Relaxed structures: Fm-3m TiN(100) on R-3m RbDyS2(10-14)

12 cells of TiN(100) on 3 of RbDyS2(10-14), with [011] along [20-2-1]; the film is strained by +1.3% and −0.6% in the plane and +0.1% along its normal. The learned potential PET-MAD placed the film on the substrate, for up to three pairs of terminations. DFT then relaxed up to 6 Å on each side of the interface, with the rest of the substrate held and the rest of the film rigid, and the same atoms of each slab alone.

The interface (21 Dy, 72 N, 21 Rb, 42 S and 72 Ti atoms), relaxed in r2SCAN+rVV10:
228
Lattice="0 8.926 0 -12.1239 0 0 0 0 44.8" pbc="T T F"
Rb -12.118 6.785 6.633
Rb -8.077 6.785 6.633
Rb -4.036 6.785 6.633
S -10.101 0.534 6.676
S -6.06 0.534 6.676
S -2.019 0.534 6.676
Dy -8.083 2.259 7.112
Dy -4.042 2.259 7.112
Dy 0 2.259 7.112
S -10.102 4.17 7.101
S -6.061 4.17 7.101
S -2.019 4.17 7.101
S -8.082 2.357 9.752
S -4.041 2.357 9.752
S 0 2.357 9.752
Dy -10.104 4.267 9.861
Dy -6.063 4.267 9.861
Dy -2.021 4.267 9.861
Rb -10.101 8.653 9.854
Rb -6.06 8.653 9.854
Rb -2.019 8.653 9.854
S -8.083 6.104 10.074
S -4.042 6.104 10.074
S 0 6.104 10.074
S -10.103 4.206 12.643
S -6.062 4.206 12.643
S -2.021 4.206 12.643
Rb -8.083 1.607 12.868
Rb -4.041 1.607 12.868
Rb 0 1.607 12.868
Dy -8.083 6.07 12.868
Dy -4.041 6.07 12.868
Dy 0 6.07 12.868
S -10.103 7.934 13.093
S -6.062 7.934 13.093
S -2.021 7.934 13.093
S -8.083 6.036 15.626
S -4.041 6.036 15.626
S 0 6.036 15.626
Rb -10.103 3.437 15.851
Rb -6.062 3.437 15.851
Rb -2.021 3.437 15.851
Dy -10.103 7.9 15.851
Dy -6.062 7.9 15.851
Dy -2.021 7.9 15.851
S -8.083 0.838 16.077
S -4.041 0.838 16.077
S 0 0.838 16.077
S -10.103 7.865 18.61
S -6.062 7.865 18.61
S -2.021 7.865 18.61
Dy -8.083 0.804 18.835
Dy -4.041 0.804 18.835
Dy 0 0.804 18.835
Rb -8.083 5.267 18.835
Rb -4.041 5.267 18.835
Rb 0 5.267 18.835
S -10.103 2.668 19.06
S -6.062 2.668 19.06
S -2.021 2.668 19.06
S -8.076 0.761 21.583
S -4.047 0.762 21.584
S 0.001 0.774 21.605
Dy -10.067 2.627 21.831
Dy -6.062 2.643 21.821
Dy -2.055 2.627 21.832
Rb -10.077 7.082 21.796
Rb -6.062 7.068 21.766
Rb -2.045 7.082 21.798
S -12.122 4.488 22.026
S -8.064 4.473 22.018
S -4.059 4.473 22.02
S -10.066 2.645 24.63
S -2.053 2.648 24.629
Rb -12.122 0.047 24.739
Rb -8.069 0.025 24.694
Rb -4.052 0.025 24.696
S -6.063 2.584 24.651
Dy -12.118 4.503 24.675
Dy -8.007 4.496 24.83
Dy -4.119 4.496 24.83
S -10.022 6.28 24.939
S -2.096 6.275 24.945
S -6.063 6.356 24.874
N -7.658 4.461 27.283
N -4.492 4.461 27.286
Ti -6.074 6.034 27.445
N -7.617 1.463 27.509
N -4.534 1.463 27.51
Ti -6.075 2.9 27.48
N -10.685 4.455 27.536
N -1.472 4.454 27.546
N -7.625 7.477 27.528
N -4.526 7.477 27.53
N -10.651 1.46 27.595
N -1.503 1.46 27.597
Ti -9.19 2.932 27.603
Ti -2.964 2.932 27.61
Ti -9.212 6.007 27.56
Ti -2.941 6.006 27.566
N -10.663 7.492 27.635
N -1.492 7.493 27.639
Ti -6.076 0.005 27.716
Ti -0.017 2.949 27.737
Ti -0.018 5.992 27.733
Ti -9.119 0.006 27.763
Ti -3.034 0.006 27.766
Ti -0.015 0.007 27.819
Ti -7.584 4.478 29.528
Ti -4.57 4.478 29.531
N -9.1 2.993 29.625
N -6.077 2.996 29.566
N -3.054 2.993 29.628
N -9.103 5.946 29.628
N -6.077 5.944 29.572
N -3.05 5.946 29.631
N -9.093 0.004 29.7
N -6.077 0.003 29.659
N -3.061 0.004 29.702
N -0.014 0.005 29.748
Ti -10.611 1.508 29.737
Ti -7.588 1.534 29.659
Ti -4.566 1.534 29.661
Ti -1.541 1.508 29.739
N -0.014 2.99 29.69
Ti -10.601 4.472 29.675
Ti -1.552 4.472 29.679
N -0.014 5.948 29.693
Ti -10.606 7.425 29.737
Ti -7.589 7.39 29.658
Ti -4.565 7.391 29.66
Ti -1.546 7.426 29.739
Ti -6.076 0.007 31.74
Ti -9.095 2.986 31.734
Ti -6.076 2.987 31.71
Ti -3.057 2.985 31.735
N -7.585 4.468 31.743
N -4.567 4.468 31.744
Ti -9.096 5.949 31.74
Ti -6.076 5.947 31.717
Ti -3.057 5.949 31.741
Ti -9.098 0.007 31.761
Ti -3.055 0.007 31.763
Ti -0.014 0.009 31.79
N -10.619 1.496 31.82
N -7.586 1.498 31.784
N -4.566 1.498 31.785
N -1.533 1.495 31.821
Ti -0.014 2.983 31.767
N -10.617 4.468 31.794
N -1.535 4.468 31.795
Ti -0.014 5.953 31.766
N -10.619 7.443 31.821
N -7.586 7.439 31.784
N -4.566 7.439 31.784
N -1.533 7.443 31.822
N -9.105 0.005 33.869
N -6.074 0.005 33.869
N -3.043 0.005 33.869
N -0.012 0.005 33.869
Ti -10.623 1.494 33.898
Ti -7.592 1.494 33.898
Ti -4.561 1.494 33.898
Ti -1.53 1.494 33.898
N -9.105 2.981 33.869
N -6.074 2.981 33.869
N -3.043 2.981 33.869
N -0.012 2.981 33.869
Ti -10.623 4.47 33.898
Ti -7.592 4.47 33.898
Ti -4.561 4.47 33.898
Ti -1.53 4.47 33.898
N -9.105 5.956 33.869
N -6.074 5.956 33.869
N -3.043 5.956 33.869
N -0.012 5.956 33.869
Ti -10.623 7.445 33.898
Ti -7.592 7.445 33.898
Ti -4.561 7.445 33.898
Ti -1.53 7.445 33.898
Ti -9.107 0.005 35.975
Ti -6.076 0.005 35.975
Ti -3.045 0.005 35.975
Ti -0.014 0.005 35.975
N -10.62 1.493 35.995
N -7.589 1.493 35.995
N -4.558 1.493 35.995
N -1.527 1.493 35.995
Ti -9.107 2.98 35.975
Ti -6.076 2.98 35.975
Ti -3.045 2.98 35.975
Ti -0.014 2.98 35.975
N -10.62 4.468 35.995
N -7.589 4.468 35.995
N -4.558 4.468 35.995
N -1.527 4.468 35.995
Ti -9.107 5.955 35.975
Ti -6.076 5.955 35.975
Ti -3.045 5.955 35.975
Ti -0.014 5.955 35.975
N -10.62 7.443 35.995
N -7.589 7.443 35.995
N -4.558 7.443 35.995
N -1.527 7.443 35.995
Ti -10.62 1.492 37.973
Ti -7.589 1.492 37.973
Ti -4.558 1.492 37.973
Ti -1.527 1.492 37.973
Ti -10.62 4.467 37.973
Ti -7.589 4.467 37.973
Ti -4.558 4.467 37.973
Ti -1.527 4.467 37.973
Ti -10.62 7.443 37.973
Ti -7.589 7.443 37.973
Ti -4.558 7.443 37.973
Ti -1.527 7.443 37.973
N -9.103 0.006 38.151
N -6.072 0.006 38.151
N -3.041 0.006 38.151
N -0.01 0.006 38.151
N -9.103 2.982 38.151
N -6.072 2.982 38.151
N -3.041 2.982 38.151
N -0.01 2.982 38.151
N -9.103 5.957 38.151
N -6.072 5.957 38.151
N -3.041 5.957 38.151
N -0.01 5.957 38.151

The strained slab of Fm-3m TiN(100) alone (72 N and 72 Ti atoms), relaxed in r2SCAN+rVV10:
144
Lattice="0 8.926 0 -12.1239 0 0 0 0 24" pbc="T T F"
N -10.622 1.497 6.684
N -7.591 1.497 6.684
N -4.56 1.497 6.684
N -1.529 1.497 6.684
N -10.622 4.473 6.684
N -7.591 4.472 6.684
N -4.56 4.473 6.684
N -1.529 4.473 6.684
N -10.622 7.448 6.684
N -7.591 7.448 6.684
N -4.56 7.448 6.684
N -1.529 7.448 6.684
Ti -9.106 0.01 6.853
Ti -6.075 0.01 6.852
Ti -3.044 0.01 6.852
Ti -0.013 0.01 6.853
Ti -9.106 2.985 6.853
Ti -6.075 2.985 6.852
Ti -3.044 2.985 6.853
Ti -0.013 2.985 6.853
Ti -9.106 5.96 6.853
Ti -6.075 5.96 6.852
Ti -3.044 5.96 6.853
Ti -0.013 5.96 6.853
N -9.106 0.01 8.825
N -6.075 0.01 8.825
N -3.044 0.01 8.825
N -0.013 0.01 8.825
N -9.106 2.985 8.825
N -6.075 2.985 8.825
N -3.044 2.985 8.825
N -0.013 2.985 8.825
N -9.106 5.96 8.825
N -6.075 5.96 8.825
N -3.044 5.96 8.825
N -0.013 5.96 8.825
Ti -10.621 1.498 8.861
Ti -7.591 1.497 8.861
Ti -4.56 1.498 8.861
Ti -1.529 1.497 8.861
Ti -10.621 4.473 8.861
Ti -7.591 4.473 8.861
Ti -4.56 4.473 8.861
Ti -1.529 4.473 8.861
Ti -10.621 7.448 8.861
Ti -7.591 7.448 8.861
Ti -4.56 7.448 8.861
Ti -1.529 7.448 8.861
Ti -9.106 0.01 10.915
Ti -6.075 0.01 10.914
Ti -3.044 0.01 10.915
Ti -0.013 0.01 10.915
Ti -9.106 2.986 10.915
Ti -6.075 2.986 10.914
Ti -3.044 2.986 10.915
Ti -0.013 2.986 10.914
Ti -9.106 5.96 10.914
Ti -6.075 5.96 10.914
Ti -3.044 5.96 10.915
Ti -0.013 5.96 10.914
N -10.621 1.498 10.971
N -7.59 1.498 10.971
N -4.559 1.498 10.971
N -1.528 1.498 10.971
N -10.621 4.473 10.971
N -7.59 4.473 10.971
N -4.559 4.473 10.971
N -1.528 4.473 10.971
N -10.621 7.448 10.971
N -7.59 7.448 10.971
N -4.559 7.448 10.971
N -1.528 7.448 10.971
N -9.105 0.01 13.043
N -6.074 0.01 13.043
N -3.043 0.01 13.043
N -0.012 0.01 13.043
N -9.105 2.985 13.043
N -6.074 2.985 13.043
N -3.043 2.985 13.043
N -0.012 2.985 13.043
N -9.105 5.96 13.043
N -6.074 5.96 13.043
N -3.043 5.96 13.043
N -0.012 5.96 13.043
Ti -10.623 1.498 13.072
Ti -7.592 1.498 13.072
Ti -4.561 1.498 13.072
Ti -1.53 1.498 13.072
Ti -10.623 4.474 13.072
Ti -7.592 4.474 13.072
Ti -4.561 4.474 13.072
Ti -1.53 4.474 13.072
Ti -10.623 7.449 13.072
Ti -7.592 7.449 13.072
Ti -4.561 7.449 13.072
Ti -1.53 7.449 13.072
Ti -9.106 0.009 15.15
Ti -6.075 0.009 15.15
Ti -3.044 0.009 15.15
Ti -0.013 0.009 15.15
N -10.62 1.497 15.17
N -7.589 1.497 15.17
N -4.558 1.497 15.17
N -1.527 1.497 15.17
Ti -9.106 2.984 15.15
Ti -6.075 2.984 15.15
Ti -3.044 2.984 15.15
Ti -0.013 2.984 15.15
N -10.62 4.472 15.17
N -7.589 4.472 15.17
N -4.558 4.472 15.17
N -1.527 4.472 15.17
Ti -9.106 5.96 15.15
Ti -6.075 5.96 15.15
Ti -3.044 5.96 15.15
Ti -0.013 5.96 15.15
N -10.62 7.448 15.17
N -7.589 7.448 15.17
N -4.558 7.448 15.17
N -1.527 7.448 15.17
Ti -10.62 1.496 17.147
Ti -7.589 1.496 17.147
Ti -4.558 1.496 17.147
Ti -1.527 1.496 17.147
Ti -10.62 4.471 17.147
Ti -7.589 4.471 17.147
Ti -4.558 4.471 17.147
Ti -1.527 4.471 17.147
Ti -10.62 7.447 17.147
Ti -7.589 7.447 17.147
Ti -4.558 7.447 17.147
Ti -1.527 7.447 17.147
N -9.102 0.01 17.326
N -6.072 0.01 17.326
N -3.041 0.01 17.326
N -0.009 0.01 17.326
N -9.102 2.986 17.326
N -6.072 2.986 17.326
N -3.041 2.986 17.326
N -0.009 2.986 17.326
N -9.102 5.961 17.326
N -6.072 5.961 17.326
N -3.041 5.961 17.326
N -0.009 5.961 17.326
